Relaxed surfaces of LaSi2Cu3 (P6/mmm)

Miller indices refer to the conventional cell with roughly a = 5.5 Å, c = 3.8 Å. A slab's termination, or an adsorbate's site, needn't be the most stable one. Unless it was free, the lattice is the bulk crystal's, which may come from another functional.

A (11-21) slab (30 Cu, 10 La and 20 Si atoms), relaxed in r2SCAN:
60
Lattice="6.6027 0 0 0.3806 13.2 0 0 0 26.6352" pbc="T T F"
Cu 6.584 0.015 8.467
La 4.363 2.457 8.631
La 4.323 8.89 8.628
Si 2.253 6.672 8.896
Si 6.513 10.944 8.929
Si 6.52 4.573 9.017
Cu 1.197 8.95 9.04
Cu 4.623 12.452 9.009
Si 2.199 0.464 9.055
Cu 0.818 2.382 9.055
Cu 4.37 5.676 9.088
Cu 2.19 11.34 9.814
Cu 2.116 4.569 9.992
Si 4.425 11.037 10.896
Si 2.191 2.322 11.004
La 6.614 6.862 11.004
Si 2.388 9.179 11.045
Si 4.35 4.492 11.094
Cu 3.29 6.835 11.122
Cu 3.141 0.104 11.244
La 6.389 0.169 11.205
Cu 6.551 3.461 11.22
Cu 6.693 10.113 11.17
Cu 4.444 9.038 12.173
Cu 4.232 2.423 12.264
Si 4.371 6.87 13.241
Cu 1.972 1.371 13.349
La 2.074 4.661 13.318
Cu 5.375 4.661 13.318
Cu 2.176 7.952 13.286
Si 6.59 9.025 13.257
La 2.264 11.261 13.318
Cu 5.566 11.261 13.318
Si 4.161 0.297 13.378
Si 6.38 2.452 13.394
Cu 6.519 6.899 14.372
Cu 6.307 0.284 14.462
Cu 4.2 5.861 15.415
Cu 1.007 9.218 15.391
La 4.362 9.153 15.43
Cu 0.858 2.487 15.513
Si 6.4 4.83 15.541
Cu 4.439 12.409 15.465
Si 1.76 0.143 15.591
La 4.136 2.46 15.631
Si 1.957 7.001 15.631
Si 6.707 11.485 15.739
Cu 2.032 4.753 16.643
Cu 2.338 11.182 16.822
Cu 6.381 3.646 17.547
Cu 2.951 0.372 17.595
Si 4.231 4.749 17.618
Cu 3.33 6.94 17.58
Si 1.949 8.858 17.58
Cu 6.508 10.07 17.626
Si 1.895 2.65 17.739
Si 4.619 11.579 17.707
La 6.428 0.433 18.007
La 6.388 6.865 18.004
Cu 4.167 9.308 18.168

A (20-21) slab (36 Cu, 12 La and 24 Si atoms, net moment 0.2 μB), relaxed in r2SCAN:
72
Lattice="9.2022 0 0 -3.2494 10.4426 0 0 0 27.6069" pbc="T T F"
La 8.672 0.14 7.945
Si 6.467 6.253 8.661
Si 2.65 3.698 8.78
Si 2.763 8.901 8.78
Cu 0.486 2.91 8.946
Cu 4.25 5.435 8.928
Cu 4.952 2.979 9.035
Cu 4.886 7.941 8.974
Si 7.383 2.804 9.101
Cu -1.745 8.27 9.069
Cu 6.066 0.79 9.177
La 2.959 0.66 9.423
La 0.952 6.302 9.461
Si 6.097 4.61 10.401
Si 4.147 9.859 10.655
Cu -0.322 1.357 10.797
Cu 1.821 9.234 10.906
Cu -2.796 9.309 10.91
Cu -0.859 3.925 10.99
Cu 3.662 3.986 10.977
Cu -1.874 6.589 10.985
Si 1.44 3.121 11.075
Si -0.474 8.565 11.147
La 4.267 6.978 11.625
La 5.887 1.921 11.892
Si 1.425 0.5 12.286
Si -0.278 5.692 12.475
Cu 1.968 4.886 12.723
Cu 6.613 4.925 12.841
Cu 1.196 7.534 12.761
Cu 0.392 10.147 12.808
Cu 2.857 2.339 12.875
Cu 5.035 10.21 12.907
Si 2.764 9.439 13.069
Si 4.268 4.318 13.281
La -0.198 2.763 13.798
La -1.972 8.015 13.809
Si 2.763 6.46 14.326
Si 4.268 1.339 14.538
Cu 1.997 0.569 14.7
Cu 4.175 8.439 14.732
Cu 6.639 0.632 14.799
Cu 5.835 3.244 14.846
Cu 0.418 5.853 14.766
Cu 5.063 5.893 14.884
Si 7.31 5.086 15.132
Si 5.606 10.279 15.321
La 1.144 8.857 15.715
La 2.764 3.8 15.982
Si 7.505 2.213 16.46
Si 5.592 7.657 16.532
Cu -0.297 4.189 16.622
Cu 3.369 6.792 16.63
Cu -1.311 6.853 16.617
Cu 0.625 1.469 16.697
Cu 5.21 1.544 16.701
Cu -1.849 9.421 16.81
Si 2.884 0.919 16.951
Si 0.934 6.168 17.206
La 6.08 4.476 18.145
La 4.072 10.118 18.184
Cu 0.965 9.988 18.43
Cu -0.426 2.508 18.538
Si -0.352 7.975 18.506
Cu 2.145 2.837 18.633
Cu 2.08 7.8 18.572
Cu 2.781 5.343 18.679
Cu 6.546 7.868 18.661
Si 4.268 1.877 18.827
Si 4.382 7.08 18.827
Si 0.564 4.525 18.946
La 1.609 0.196 19.662

A (21-31) slab (21 Cu, 7 La and 14 Si atoms), relaxed in r2SCAN with the first 16 atoms held:
42
Lattice="6.6027 0 0 1.8838 9.0073 0 0 0 26.6507" pbc="T T F"
Si 4.148 3.554 11.311
Cu 3.111 1.421 11.848
La 6.412 1.421 11.848
Cu 4.053 5.924 11.848
Si 3.958 8.295 12.385
Cu 1.789 7.228 12.654
Si 6.222 6.161 12.923
La 1.884 4.028 13.46
Cu 5.185 4.028 13.46
Cu 6.127 8.531 13.46
Si 4.148 1.894 13.997
Cu 1.979 0.828 14.265
Si 8.296 8.768 14.534
Cu 6.317 2.131 15.071
La 3.958 6.635 15.071
Cu 7.259 6.635 15.071
Cu 3.702 8.136 8.178
Si 1.811 6.899 8.374
La 4.219 4.831 8.476
Cu 6.378 0.396 8.834
Si 6.696 2.696 8.837
Cu 7.304 4.932 8.822
Si 2.114 1.199 9.193
Cu 4.394 1.918 9.589
La 6.036 7.801 10.105
Cu 1.98 3.256 10.333
Cu 2.806 7.799 10.434
Si 1.938 5.645 10.681
Cu 6.31 4.602 11.092
Si 6.254 4.534 15.556
Cu 4.134 3.444 15.828
Si 1.932 2.33 16.186
Cu 0.846 0.25 16.536
Cu 1.872 4.703 16.469
La 4.398 0.247 16.925
Cu 5.885 6.224 17.308
Si 1.635 6.791 17.515
Cu 3.124 3.091 18.078
Si 3.612 5.371 18.078
Cu 3.808 7.722 18.081
La 6.266 3.447 18.401
Si 1.791 1.174 18.455

A (10-11) slab (24 Cu, 8 La and 16 Si atoms), relaxed in r2SCAN with the first 18 atoms held:
48
Lattice="6.6027 0 0 2.0741 9.9548 0 0 0 27.3036" pbc="T T F"
Cu 0.847 1.887 12.194
La 4.148 1.887 12.194
Cu 6.317 4.376 12.194
La 1.884 6.864 12.194
Cu 5.185 6.864 12.194
Cu 4.053 9.353 12.194
Si 1.884 3.861 13.166
Si 6.222 8.838 13.166
Cu 4.053 4.848 13.652
Cu 8.391 9.825 13.652
Si 1.884 0.857 14.138
Si 6.222 5.834 14.138
Cu 4.053 0.342 15.11
Cu 2.921 2.831 15.11
La 6.222 2.831 15.11
Cu 1.789 5.319 15.11
La 3.958 7.808 15.11
Cu 7.259 7.808 15.11
Cu 4.196 7.946 8.046
Si 2.44 4.147 8.405
Si 6.332 8.85 8.36
La 2.023 1.091 8.823
La 6.391 5.711 8.954
Cu 1.876 8.384 9.238
Cu 5.196 0.849 9.363
Cu 3.077 6.096 9.395
Cu 4.257 3.236 9.507
Si 6.452 2.767 10.228
Si 4.096 8.05 10.299
Cu 1.93 3.897 10.772
Cu 6.312 8.826 10.777
Si 8.603 9.899 11.105
Si 4.155 4.905 11.218
Si 8.289 9.768 16.085
Si 3.842 4.773 16.199
Cu 1.837 0.821 16.532
Cu 6.133 5.846 16.526
Si 1.745 6.623 17.004
Si 3.918 1.95 17.076
Cu 6.113 1.482 17.796
Cu 5.174 3.869 17.941
Cu 2.764 8.577 17.909
Cu 3.965 6.289 18.066
La 6.054 8.961 18.35
La 1.744 3.627 18.481
Si 1.327 0.571 18.899
Si 6.112 5.822 18.944
Cu 1.646 6.726 19.258

A (11-21) slab (15 Cu, 5 La and 10 Si atoms, net moment 0.2 μB), relaxed in r2SCAN with the first 12 atoms held:
30
Lattice="6.6027 0 0 -0.1903 6.6 0 0 0 25.5357" pbc="T T F"
Cu 1.979 2.037 11.119
Si 4.148 2.004 12.218
Cu 6.317 3.104 12.218
Si 1.884 4.204 12.218
Cu 2.921 6.404 12.218
La 6.222 6.404 12.218
Cu 4.053 4.172 13.318
La 1.884 1.939 14.417
Cu 5.185 1.939 14.417
Si 6.222 4.139 14.417
Cu 1.789 5.239 14.417
Si 3.958 6.339 14.417
La 2 2.058 7.553
Si 6.4 4.135 7.908
Si 3.949 6.517 7.908
Cu 5.26 2.015 7.969
Cu 1.862 5.316 7.969
Cu 6.199 6.381 8.81
Si 6.538 2.029 9.926
Si 1.84 6.594 9.926
La 4.108 4.229 9.965
Cu 4.256 0.958 10.092
Cu 0.835 4.282 10.092
Cu 6.184 6.365 15.571
Cu 4.02 0.896 16.499
Cu 0.78 4.045 16.499
Si 6.117 1.963 16.635
Si 1.786 6.171 16.635
La 4.064 4.183 16.832
Cu 1.813 1.866 17.181

A (20-21) slab (18 Cu, 6 La and 12 Si atoms, net moment 0.8 μB), relaxed in r2SCAN with the first 12 atoms held:
36
Lattice="5.4683 0 0 2.7341 8.7866 0 0 0 26.9421" pbc="T T F"
La 5.468 6.234 11.809
Si 5.468 1.416 12.474
Cu 1.367 3.4 12.806
Cu 4.101 3.4 12.806
Cu 2.734 7.793 12.806
Si 2.734 5.383 13.139
La 2.734 0.565 13.803
Si 5.468 4.533 14.468
Cu 5.468 2.123 14.801
Cu 4.101 6.517 14.801
Cu 6.835 6.517 14.801
Si 2.734 8.501 15.133
La 2.734 8.592 7.899
Si 2.733 3.936 8.584
Cu 2.734 1.487 8.905
Cu 4.094 5.878 8.944
Cu 6.842 5.877 8.944
Si 5.469 7.903 9.05
La 5.467 3.088 9.719
Si 2.732 7.093 10.494
Cu 1.362 0.274 10.796
Cu 4.106 0.274 10.796
Cu 2.736 4.667 10.902
Si 2.735 2.282 11.138
La 2.734 3.741 15.849
Si 5.467 7.569 16.482
Cu 1.415 0.898 16.686
Cu 4.053 0.898 16.686
Cu 5.468 5.195 16.697
Si 5.468 2.65 17.444
La 2.733 7.122 18.195
Si 2.73 2.073 18.501
Cu 1.44 4.155 18.619
Cu 4.027 4.155 18.618
Cu 5.469 8.527 18.611
Si 5.467 6.028 18.927

A (21-32) slab (24 Cu, 8 La and 16 Si atoms), relaxed in r2SCAN with the first 18 atoms held:
48
Lattice="6.6027 0 0 2.4546 11.2817 0 0 0 25.7174" pbc="T T F"
La 2.645 9.804 11.036
Cu 5.946 9.804 11.036
Si 2.455 0.68 11.465
Cu 6.888 1.759 11.679
Cu 4.814 7.4 11.679
Si 4.719 2.838 11.894
Cu 3.682 4.995 12.323
La 6.983 4.995 12.323
Si 2.645 7.153 12.751
Cu 2.55 2.591 12.966
Cu 7.078 8.232 12.966
Si 4.909 9.311 13.18
Cu 1.418 0.187 13.609
La 4.719 0.187 13.609
Si 6.983 2.345 14.038
Cu 4.814 3.424 14.252
Cu 2.74 9.065 14.252
Si 2.645 4.503 14.467
Si 2.39 6.026 8.016
Cu 4.604 5.047 8.058
La 4.717 8.037 8.183
Cu 2.503 10.436 8.348
Cu 8.117 8.121 8.551
Si 6.832 10.131 8.859
Cu 6.951 5.677 9.114
Cu 4.757 11.198 9.187
Si 0.304 1.28 9.346
La 2.569 3.285 9.445
Cu 5.872 3.372 9.807
Cu 4.699 0.843 10.334
Si 4.817 5.531 10.266
Cu 2.6 6.531 10.419
Si 6.898 7.65 10.531
Cu 1.626 6.673 14.809
La 4.875 6.705 15.036
Si 7.218 8.789 15.276
Cu 4.934 9.93 15.481
Cu 6.962 4.328 15.61
Si 2.814 11.102 15.739
Cu 5.71 1.875 16.047
La 2.48 1.869 16.587
Si 4.729 4.001 16.558
Cu 7.205 10.794 16.604
Cu 2.69 5.207 16.711
Si 7.287 6.302 16.998
Cu 6.192 8.364 17.318
La 2.738 8.663 17.633
Si 5.29 10.374 17.859

A (21-32) slab (24 Cu, 8 La and 16 Si atoms), relaxed in r2SCAN with the first 20 atoms held:
48
Lattice="6.6027 0 0 2.4546 11.2817 0 0 0 25.9318" pbc="T T F"
La 4.719 8.139 11.036
Cu 8.02 8.139 11.036
Si 6.983 10.296 11.465
Cu 2.359 0.094 11.679
Cu 6.888 5.734 11.679
Si 6.793 1.172 11.894
La 2.455 3.33 12.323
Cu 5.756 3.33 12.323
Si 4.719 5.488 12.751
Cu 4.624 0.926 12.966
Cu 2.55 6.567 12.966
Si 6.983 7.646 13.18
La 2.645 9.804 13.609
Cu 5.946 9.804 13.609
Si 2.455 0.68 14.038
Cu 6.888 1.759 14.252
Cu 4.814 7.4 14.252
Si 4.719 2.838 14.467
Cu 3.682 4.995 14.896
La 6.983 4.995 14.896
Cu 6.661 3.483 8.047
Si 4.467 4.421 8.027
La 6.848 6.466 8.302
Cu 3.505 6.451 8.609
Si 2.452 8.598 8.899
Cu 2.419 4.019 9.125
Cu 6.941 9.579 9.229
La 4.642 1.616 9.424
Si 4.868 10.767 9.372
Cu 1.401 1.669 9.814
Si 6.898 3.824 10.271
Cu 4.689 4.875 10.423
Cu 2.657 10.5 10.354
Si 2.377 5.959 10.599
Si 2.7 7.105 15.342
Cu 7.038 8.238 15.484
Cu 2.459 2.659 15.627
Si 4.893 9.345 15.742
Cu 1.221 0.154 16.038
La 4.536 0.168 16.587
Si 6.804 2.228 16.577
Cu 2.696 9.108 16.636
Cu 4.855 3.596 16.752
Si 2.821 4.665 17.082
Cu 1.576 6.64 17.366
Cu 7.134 4.35 17.579
La 4.911 6.937 17.688
Si 7.383 8.719 17.872
